Relaxed crystal structures

NaSnAs (P63mc), relaxed in r2SCAN+rVV10:
{"group": "P6_3mc", "cell": {"a": 4.015, "c": 11.533}, "sites": [["Na", "2b", "1/3", "2/3", 0], ["Sn", "2a", 0, 0, 0.2135], ["As", "2b", "1/3", "2/3", 0.3322]]}

KSnAs (P63mc), relaxed in r2SCAN+rVV10:
{"group": "P6_3mc", "cell": {"a": 4.115, "c": 12.676}, "sites": [["K", "2b", "1/3", "2/3", 0], ["Sn", "2a", 0, 0, 0.2177], ["As", "2b", "1/3", "2/3", 0.3218]]}

KSnSb (P63mc), relaxed in r2SCAN+rVV10:
{"group": "P6_3mc", "cell": {"a": 4.381, "c": 12.974}, "sites": [["K", "2b", "1/3", "2/3", 0], ["Sn", "2a", 0, 0, 0.2009], ["Sb", "2b", "1/3", "2/3", 0.3106]]}

KSnAs (P63mc), relaxed in r2SCAN+rVV10:
{"group": "P6_3mc", "cell": {"a": 4.096, "c": 12.934}, "sites": [["K", "2a", 0, 0, 0], ["Sn", "2b", "1/3", "2/3", 0.2213], ["As", "2b", "1/3", "2/3", 0.8244]]}

NaSnAs (P63mc), relaxed in r2SCAN+rVV10:
{"group": "P6_3mc", "cell": {"a": 3.978, "c": 11.915}, "sites": [["Na", "2b", "1/3", "2/3", 0], ["Sn", "2b", "1/3", "2/3", 0.714], ["As", "2a", 0, 0, 0.3311]]}

RbSnAs (P63mc), relaxed in r2SCAN+rVV10:
{"group": "P6_3mc", "cell": {"a": 4.118, "c": 13.592}, "sites": [["Rb", "2b", "1/3", "2/3", 0], ["Sn", "2b", "1/3", "2/3", 0.7157], ["As", "2a", 0, 0, 0.3134]]}

CaZnSn (P63mc), relaxed in r2SCAN+rVV10:
{"group": "P6_3mc", "cell": {"a": 4.627, "c": 7.516}, "sites": [["Ca", "2a", 0, 0, 0], ["Sn", "2b", "1/3", "2/3", 0.2198], ["Zn", "2b", "1/3", "2/3", 0.8119]]}
